Relaxed structures from a DFT study of Ni on Ge's site at the 30° Shockley partial in Ge (Fd-3m)

They can include metastable forms and reference structures, such as a clean host or a free molecule. Learned potentials proposed many of the starting structures, and made any amorphous part.

The defect in the dipole's cell (Ge575Ni, charge -1, net moment 1 μB), relaxed in r2SCAN:
576
Lattice="21.4749 -19.7064 0.976 20.3655 19.7064 -0.8394 0 0 16.0607" pbc="T T T"
Ge 12.511 9.423 -0.336
Ge 28.775 10.248 -0.277
Ge 17.226 6.146 -0.161
Ge 26.503 6.956 -0.177
Ge 19.524 9.419 -0.15
Ge 26.475 9.406 -0.194
Ge 14.85 10.238 -0.219
Ge 14.87 12.71 -0.2
Ge 17.283 3.687 -0.09
Ge 24.259 3.683 -0.064
Ge 24.196 6.137 -0.128
Ge 19.548 6.96 -0.131
Ge 21.845 10.234 -0.144
Ge 21.849 12.694 -0.118
Ge 17.209 13.524 -0.13
Ge 24.165 13.513 -0.144
Ge 17.261 15.988 -0.055
Ge 24.199 15.97 -0.08
Ge 21.954 2.861 -0.043
Ge 19.605 16.808 -0.03
Ge 19.756 -0.415 0.092
Ge 15.201 0.404 0.076
Ge 22.057 0.405 0.076
Ge 29.238 0.448 0.075
Ge 19.895 -2.87 0.196
Ge 12.935 -0.43 0.155
Ge 12.97 -2.901 0.286
Ge 26.92 -2.849 0.288
Ge 29.327 -6.951 0.43
Ge 10.747 -6.303 0.459
Ge 31.656 -6.094 0.532
Ge 10.74 -3.896 0.458
Ge 31.673 -3.601 0.482
Ge 8.411 -7.026 0.584
Ge 6.137 -2.897 0.699
Ge 34.035 -2.811 0.799
Ge 6.195 -0.41 0.873
Ge 3.937 0.427 0.971
Ge 41.256 -0.425 1.114
Ge 34.016 -0.317 1.059
Ge 38.962 0.419 1.167
Ge 4.227 2.885 1.198
Ge 6.598 3.686 1.279
Ge 6.645 6.153 1.367
Ge 34.532 3.77 1.476
Ge 34.58 6.207 1.529
Ge 8.995 6.939 1.58
Ge 11.344 10.27 1.642
Ge 13.712 6.136 1.748
Ge 29.969 6.999 1.677
Ge 29.947 9.44 1.696
Ge 9.596 -0.653 1.792
Ge 32.329 2.721 1.765
Ge 11.435 2.809 1.753
Ge 13.756 3.67 1.834
Ge 27.678 6.141 1.816
Ge 16.041 6.96 1.829
Ge 16.026 9.425 1.803
Ge 25.316 10.225 1.822
Ge 25.312 12.675 1.843
Ge 18.465 2.863 1.943
Ge 25.439 2.866 1.942
Ge 27.74 3.684 1.882
Ge 20.717 6.137 1.887
Ge 23.031 6.953 1.878
Ge 23.004 9.408 1.86
Ge 18.356 10.24 1.853
Ge 18.367 12.703 1.879
Ge 20.695 13.519 1.898
Ge 25.572 0.41 2.039
Ge 20.778 3.68 1.95
Ge 20.742 15.979 1.969
Ge 23.067 16.805 1.951
Ge 16.293 -0.419 2.137
Ge 23.27 -0.415 2.07
Ge 11.747 0.382 2.134
Ge 18.594 0.408 2.097
Ge 18.754 -16.813 2.18
Ge 21.078 -15.986 2.163
Ge 21.134 -13.525 2.243
Ge 21.078 -3.687 2.213
Ge 16.425 -2.876 2.227
Ge 23.392 -2.87 2.221
Ge 30.447 -0.275 2.211
Ge 16.522 -12.687 2.298
Ge 23.462 -12.706 2.26
Ge 16.526 -10.237 2.328
Ge 23.485 -10.241 2.295
Ge 18.837 -9.417 2.289
Ge 25.816 -9.423 2.345
Ge 18.817 -6.963 2.279
Ge 25.814 -6.954 2.328
Ge 14.174 -6.166 2.345
Ge 21.13 -6.144 2.269
Ge 14.131 -3.711 2.291
Ge 28.132 -3.644 2.33
Ge 28.147 -6.122 2.411
Ge 9.58 -3.01 2.431
Ge 30.47 -2.768 2.436
Ge 30.49 -10.281 2.513
Ge 11.897 -9.462 2.455
Ge 11.883 -7.023 2.478
Ge 32.832 -6.95 2.575
Ge 7.255 -6.22 2.61
Ni 32.563 0.54 2.58
Ge 7.275 -3.781 2.652
Ge 35.172 -6.141 2.761
Ge 35.2 -3.666 2.825
Ge 7.572 0.374 2.797
Ge 37.561 -2.874 2.923
Ge 2.817 -0.428 2.971
Ge 0.531 0.417 3.026
Ge 37.691 -0.397 3.106
Ge 35.368 0.467 3.17
Ge 7.799 2.822 3.269
Ge 35.674 2.917 3.432
Ge 10.175 6.08 3.625
Ge 33.423 7.004 3.559
Ge 10.171 3.583 3.686
Ge 31.137 3.825 3.652
Ge 31.099 6.243 3.681
Ge 12.511 6.939 3.727
Ge 12.513 9.424 3.68
Ge 28.792 10.231 3.734
Ge 26.514 6.962 3.828
Ge 26.481 9.413 3.817
Ge 14.847 10.252 3.793
Ge 14.859 12.729 3.81
Ge 14.953 2.853 3.886
Ge 28.893 2.878 3.897
Ge 17.277 3.679 3.927
Ge 24.265 3.681 3.943
Ge 17.22 6.14 3.854
Ge 24.207 6.137 3.884
Ge 19.543 6.956 3.884
Ge 19.524 9.417 3.862
Ge 21.846 10.234 3.869
Ge 21.856 12.694 3.892
Ge 17.2 13.534 3.882
Ge 24.176 13.513 3.867
Ge 24.22 15.973 3.928
Ge 28.935 0.405 4.035
Ge 21.961 2.862 3.968
Ge 17.243 16 3.955
Ge 19.584 16.815 3.984
Ge 19.805 -0.413 4.094
Ge 26.662 -0.413 4.091
Ge 15.078 0.401 4.124
Ge 22.105 0.407 4.075
Ge 22.21 -16.817 4.162
Ge 17.62 -15.979 4.213
Ge 24.552 -15.988 4.189
Ge 17.599 -3.695 4.234
Ge 19.903 -2.869 4.208
Ge 12.769 -0.456 4.232
Ge 17.664 -13.523 4.286
Ge 24.615 -13.527 4.271
Ge 19.978 -12.701 4.259
Ge 26.955 -12.716 4.339
Ge 19.992 -10.243 4.293
Ge 15.365 -9.424 4.346
Ge 22.312 -9.426 4.299
Ge 15.347 -6.974 4.34
Ge 22.296 -6.967 4.286
Ge 24.618 -6.153 4.317
Ge 17.652 -6.149 4.287
Ge 24.572 -3.695 4.252
Ge 12.972 -2.904 4.308
Ge 26.887 -2.861 4.292
Ge 13.066 -10.27 4.429
Ge 26.985 -10.245 4.367
Ge 29.335 -6.949 4.446
Ge 29.323 -9.432 4.491
Ge 10.7 -6.174 4.482
Ge 10.683 -3.711 4.489
Ge 31.684 -3.61 4.492
Ge 8.407 -7.027 4.599
Ge 31.671 -6.098 4.551
Ge 6.181 -2.928 4.704
Ge 34.056 -2.836 4.85
Ge 6.393 -0.46 4.818
Ge 4.089 0.406 4.932
Ge 32.169 0.644 4.931
Ge 41.155 -0.414 5.128
Ge 34.329 -0.388 5.232
Ge 38.843 0.423 5.177
Ge 4.25 2.876 5.199
Ge 6.612 3.678 5.273
Ge 6.654 6.148 5.371
Ge 34.557 3.775 5.471
Ge 34.578 6.209 5.547
Ge 32.262 2.981 5.625
Ge 9 6.938 5.59
Ge 29.963 6.998 5.73
Ge 29.947 9.439 5.734
Ge 11.345 10.269 5.66
Ge 11.406 2.792 5.783
Ge 13.703 6.124 5.768
Ge 27.666 6.155 5.838
Ge 16.034 6.953 5.842
Ge 16.024 9.422 5.812
Ge 25.316 10.221 5.836
Ge 13.74 3.652 5.854
Ge 27.714 3.703 5.885
Ge 20.72 6.137 5.898
Ge 23.034 6.952 5.888
Ge 23.003 9.407 5.872
Ge 18.355 10.238 5.863
Ge 18.37 12.702 5.883
Ge 25.307 12.671 5.863
Ge 20.699 13.52 5.905
Ge 30.216 -0.366 6.018
Ge 18.47 2.863 5.954
Ge 25.423 2.866 5.965
Ge 20.782 3.68 5.962
Ge 20.748 15.981 5.969
Ge 23.076 16.809 5.953
Ge 16.33 -0.421 6.103
Ge 23.238 -0.417 6.12
Ge 18.622 0.408 6.079
Ge 25.53 0.41 6.097
Ge 18.732 -16.818 6.204
Ge 21.063 -15.99 6.185
Ge 21.072 -3.69 6.231
Ge 16.43 -2.877 6.233
Ge 23.385 -2.872 6.238
Ge 21.124 -13.529 6.259
Ge 16.52 -12.687 6.309
Ge 23.451 -12.706 6.278
Ge 16.524 -10.237 6.344
Ge 23.477 -10.244 6.311
Ge 18.835 -9.419 6.307
Ge 18.813 -6.964 6.299
Ge 25.804 -6.964 6.341
Ge 21.126 -6.147 6.288
Ge 14.137 -3.714 6.312
Ge 28.101 -3.668 6.34
Ge 11.577 0.356 6.258
Ge 11.897 -9.466 6.441
Ge 25.808 -9.429 6.362
Ge 11.886 -7.029 6.441
Ge 14.179 -6.169 6.353
Ge 28.133 -6.138 6.421
Ge 30.428 -2.804 6.416
Ge 30.493 -10.282 6.527
Ge 32.836 -6.952 6.597
Ge 7.248 -6.226 6.631
Ge 9.548 -3 6.58
Ge 7.253 -3.789 6.7
Ge 35.177 -6.148 6.795
Ge 35.212 -3.674 6.873
Ge 2.867 -0.421 6.912
Ge 7.39 0.411 6.919
Ge 37.572 -2.878 6.957
Ge 0.571 0.418 6.973
Ge 37.71 -0.406 7.211
Ge 9.528 -0.648 7.254
Ge 35.408 0.455 7.319
Ge 7.762 2.845 7.301
Ge 35.641 2.919 7.461
Ge 10.166 6.083 7.643
Ge 33.427 7.015 7.58
Ge 10.153 3.589 7.707
Ge 31.152 3.712 7.709
Ge 31.132 6.169 7.71
Ge 12.506 6.937 7.744
Ge 12.514 9.42 7.694
Ge 28.776 10.246 7.748
Ge 26.474 9.41 7.836
Ge 14.853 10.237 7.808
Ge 14.877 12.708 7.825
Ge 14.969 2.853 7.899
Ge 28.867 2.896 7.899
Ge 17.286 3.686 7.94
Ge 17.228 6.145 7.866
Ge 24.194 6.138 7.902
Ge 19.55 6.959 7.898
Ge 26.5 6.961 7.85
Ge 19.525 9.419 7.876
Ge 21.847 10.234 7.884
Ge 21.849 12.694 7.907
Ge 17.216 13.52 7.895
Ge 24.166 13.512 7.883
Ge 24.199 15.97 7.945
Ge 29.043 0.447 8.018
Ge 21.95 2.86 7.988
Ge 24.254 3.683 7.963
Ge 17.273 15.982 7.966
Ge 19.614 16.809 7.996
Ge 19.756 -0.416 8.125
Ge 26.749 -0.41 8.096
Ge 15.205 0.404 8.108
Ge 22.056 0.405 8.107
Ge 22.224 -16.819 8.167
Ge 17.6 -15.982 8.236
Ge 24.565 -15.993 8.191
Ge 19.895 -2.871 8.226
Ge 12.938 -0.43 8.187
Ge 17.654 -13.523 8.304
Ge 24.621 -13.531 8.277
Ge 19.974 -12.705 8.277
Ge 26.962 -12.725 8.348
Ge 19.992 -10.245 8.309
Ge 22.312 -9.426 8.315
Ge 22.299 -6.966 8.302
Ge 17.641 -6.148 8.305
Ge 24.621 -6.15 8.332
Ge 17.591 -3.692 8.252
Ge 24.571 -3.689 8.267
Ge 12.971 -2.901 8.317
Ge 26.891 -2.864 8.309
Ge 26.985 -10.253 8.379
Ge 13.049 -10.245 8.448
Ge 15.36 -9.428 8.363
Ge 15.335 -6.977 8.359
Ge 29.323 -9.434 8.504
Ge 29.327 -6.95 8.46
Ge 10.748 -6.303 8.489
Ge 10.741 -3.896 8.488
Ge 31.661 -3.594 8.503
Ge 8.411 -7.028 8.612
Ge 31.662 -6.091 8.562
Ge 6.137 -2.898 8.726
Ge 34.034 -2.827 8.887
Ge 6.191 -0.411 8.894
Ge 3.932 0.427 8.987
Ge 41.283 -0.424 9.122
Ge 39.001 0.418 9.168
Ge 4.227 2.884 9.225
Ge 34.247 -0.375 9.348
Ge 6.598 3.685 9.307
Ge 6.645 6.153 9.396
Ge 34.559 3.77 9.52
Ge 34.58 6.208 9.566
Ge 8.995 6.938 9.61
Ge 29.958 7.015 9.716
Ge 29.943 9.451 9.732
Ge 11.346 10.268 9.672
Ge 9.592 -0.653 9.821
Ge 11.435 2.809 9.783
Ge 32.254 3.003 9.761
Ge 13.713 6.134 9.778
Ge 16.03 9.42 9.829
Ge 13.757 3.668 9.864
Ge 27.717 3.701 9.916
Ge 20.718 6.138 9.918
Ge 27.669 6.155 9.85
Ge 16.043 6.956 9.857
Ge 23.033 6.953 9.911
Ge 23.004 9.409 9.89
Ge 18.359 10.236 9.881
Ge 25.316 10.226 9.854
Ge 18.373 12.698 9.906
Ge 25.311 12.677 9.873
Ge 20.7 13.517 9.926
Ge 18.467 2.863 9.975
Ge 25.425 2.867 9.976
Ge 20.781 3.681 9.984
Ge 20.749 15.976 9.995
Ge 23.072 16.805 9.979
Ge 23.256 -0.416 10.114
Ge 30.087 -0.39 10.098
Ge 18.601 0.409 10.133
Ge 25.553 0.411 10.085
Ge 18.758 -16.816 10.208
Ge 21.08 -15.986 10.192
Ge 21.074 -3.689 10.245
Ge 16.297 -0.419 10.171
Ge 11.744 0.381 10.164
Ge 21.134 -13.527 10.271
Ge 16.522 -12.686 10.331
Ge 23.461 -12.709 10.29
Ge 23.48 -10.247 10.325
Ge 18.835 -9.419 10.32
Ge 18.814 -6.964 10.31
Ge 21.127 -6.146 10.301
Ge 14.132 -3.71 10.322
Ge 16.426 -2.875 10.258
Ge 23.386 -2.871 10.254
Ge 16.524 -10.237 10.36
Ge 25.809 -9.433 10.375
Ge 25.8 -6.968 10.357
Ge 14.174 -6.164 10.376
Ge 28.128 -6.146 10.44
Ge 28.088 -3.679 10.361
Ge 30.408 -2.82 10.444
Ge 32.242 0.645 10.396
Ge 30.492 -10.281 10.542
Ge 11.896 -9.459 10.488
Ge 11.882 -7.02 10.51
Ge 9.578 -3.01 10.461
Ge 32.84 -6.951 10.603
Ge 7.255 -6.222 10.641
Ge 7.273 -3.782 10.682
Ge 35.19 -6.164 10.798
Ge 7.563 0.373 10.825
Ge 35.236 -3.697 10.87
Ge 37.604 -2.894 10.958
Ge 2.83 -0.428 10.994
Ge 0.55 0.416 11.046
Ge 37.893 -0.434 11.17
Ge 35.638 0.403 11.255
Ge 7.796 2.821 11.298
Ge 35.698 2.887 11.468
Ge 33.432 7.01 11.599
Ge 10.17 3.581 11.715
Ge 31.111 3.881 11.747
Ge 10.174 6.078 11.654
Ge 31.096 6.287 11.733
Ge 12.513 9.421 11.709
Ge 12.51 6.936 11.757
Ge 14.852 10.235 11.823
Ge 28.792 10.231 11.774
Ge 14.873 12.705 11.842
Ge 14.953 2.853 11.918
Ge 28.88 2.892 11.923
Ge 17.22 6.14 11.885
Ge 24.207 6.138 11.919
Ge 19.543 6.957 11.916
Ge 26.514 6.965 11.869
Ge 19.524 9.417 11.894
Ge 26.48 9.416 11.852
Ge 21.846 10.234 11.9
Ge 21.856 12.694 11.925
Ge 17.211 13.516 11.916
Ge 24.176 13.513 11.899
Ge 21.964 2.863 12.005
Ge 17.276 3.679 11.959
Ge 24.269 3.681 11.986
Ge 17.266 15.977 11.991
Ge 24.22 15.973 11.96
Ge 19.603 16.807 12.017
Ge 19.812 -0.411 12.136
Ge 26.661 -0.41 12.144
Ge 22.116 0.409 12.126
Ge 28.929 0.422 12.092
Ge 22.217 -16.817 12.189
Ge 17.633 -15.979 12.243
Ge 24.557 -15.988 12.217
Ge 19.905 -2.867 12.242
Ge 15.077 0.401 12.155
Ge 17.669 -13.522 12.317
Ge 24.618 -13.526 12.3
Ge 19.984 -12.701 12.29
Ge 19.994 -10.242 12.324
Ge 22.314 -9.425 12.329
Ge 22.296 -6.966 12.318
Ge 24.618 -6.152 12.349
Ge 17.654 -6.147 12.319
Ge 17.601 -3.693 12.266
Ge 24.57 -3.693 12.286
Ge 12.971 -2.903 12.339
Ge 26.885 -2.861 12.332
Ge 12.767 -0.456 12.262
Ge 26.958 -12.715 12.369
Ge 26.986 -10.245 12.397
Ge 15.368 -9.42 12.378
Ge 15.348 -6.97 12.371
Ge 13.069 -10.265 12.462
Ge 29.325 -9.431 12.52
Ge 29.336 -6.947 12.474
Ge 10.698 -6.171 12.514
Ge 10.681 -3.709 12.519
Ge 31.688 -3.597 12.515
Ge 8.406 -7.026 12.634
Ge 31.674 -6.091 12.571
Ge 6.18 -2.928 12.735
Ge 34.084 -2.855 12.877
Ge 6.389 -0.46 12.852
Ge 4.085 0.405 12.967
Ge 32.334 0.635 12.962
Ge 34.481 -0.422 13.24
Ge 41.234 -0.426 13.177
Ge 38.955 0.417 13.236
Ge 4.25 2.875 13.231
Ge 6.612 3.677 13.304
Ge 6.654 6.148 13.402
Ge 34.592 3.769 13.506
Ge 34.594 6.208 13.578
Ge 9 6.937 13.62
Ge 32.298 2.984 13.659
Ge 11.344 10.271 13.687
Ge 11.404 2.791 13.813
Ge 13.701 6.123 13.798
Ge 29.972 6.995 13.794
Ge 16.025 9.418 13.847
Ge 29.95 9.438 13.777
Ge 13.738 3.652 13.885
Ge 27.736 3.698 13.939
Ge 20.719 6.138 13.931
Ge 27.674 6.151 13.875
Ge 16.034 6.951 13.875
Ge 23.033 6.953 13.922
Ge 23.002 9.408 13.905
Ge 18.356 10.235 13.898
Ge 25.314 10.222 13.87
Ge 18.372 12.698 13.923
Ge 25.306 12.672 13.896
Ge 20.701 13.517 13.94
Ge 30.306 -0.349 14.024
Ge 18.469 2.864 13.987
Ge 25.441 2.865 14.005
Ge 20.781 3.682 13.996
Ge 20.752 15.977 14.008
Ge 23.078 16.808 13.989
Ge 16.328 -0.421 14.134
Ge 18.618 0.41 14.112
Ge 18.756 -16.816 14.233
Ge 21.079 -15.984 14.214
Ge 23.271 -0.411 14.171
Ge 25.58 0.412 14.171
Ge 21.133 -13.524 14.29
Ge 16.531 -12.682 14.34
Ge 23.459 -12.701 14.309
Ge 23.483 -10.239 14.341
Ge 18.84 -9.415 14.338
Ge 18.817 -6.96 14.33
Ge 21.131 -6.142 14.32
Ge 14.136 -3.713 14.343
Ge 21.078 -3.685 14.264
Ge 16.429 -2.876 14.264
Ge 23.392 -2.867 14.275
Ge 11.575 0.356 14.288
Ge 16.529 -10.232 14.374
Ge 25.814 -9.423 14.392
Ge 25.811 -6.956 14.371
Ge 14.179 -6.167 14.384
Ge 28.118 -3.656 14.373
Ge 11.897 -9.462 14.472
Ge 11.885 -7.026 14.471
Ge 28.143 -6.129 14.45
Ge 30.452 -2.798 14.45
Ge 30.492 -10.282 14.557
Ge 32.834 -6.948 14.624
Ge 9.547 -2.999 14.611
Ge 7.247 -6.224 14.664
Ge 7.252 -3.788 14.732
Ge 35.184 -6.171 14.816
Ge 35.225 -3.707 14.895
Ge 37.583 -2.892 14.979
Ge 2.878 -0.423 14.963
Ge 0.587 0.415 15.036
Ge 7.388 0.411 14.953
Ge 37.777 -0.425 15.223
Ge 9.526 -0.647 15.286
Ge 35.492 0.438 15.327
Ge 7.761 2.845 15.333
Ge 35.665 2.91 15.501
Ge 33.434 7.017 15.607
Ge 10.152 3.589 15.737
Ge 10.165 6.084 15.674
Ge 31.237 3.643 15.812
Ge 31.162 6.121 15.753
Ge 12.505 6.938 15.774
Ge 14.967 2.853 15.929
Ge 28.924 2.881 15.936
Ge 22.227 -16.818 16.202
Ge 24.567 -15.992 16.224
Ge 26.876 -0.392 16.16
Ge 17.615 -15.978 16.26
Ge 17.663 -13.52 16.334
Ge 24.622 -13.529 16.31
Ge 19.981 -12.7 16.307
Ge 19.998 -10.24 16.34
Ge 22.319 -9.419 16.346
Ge 22.309 -6.958 16.333
Ge 17.642 -6.147 16.335
Ge 17.591 -3.691 16.282
Ge 24.591 -3.676 16.299
Ge 26.963 -12.724 16.38
Ge 26.986 -10.252 16.41
Ge 15.362 -9.427 16.394
Ge 15.336 -6.976 16.388
Ge 24.634 -6.138 16.364
Ge 13.051 -10.244 16.474
Ge 29.322 -9.435 16.535
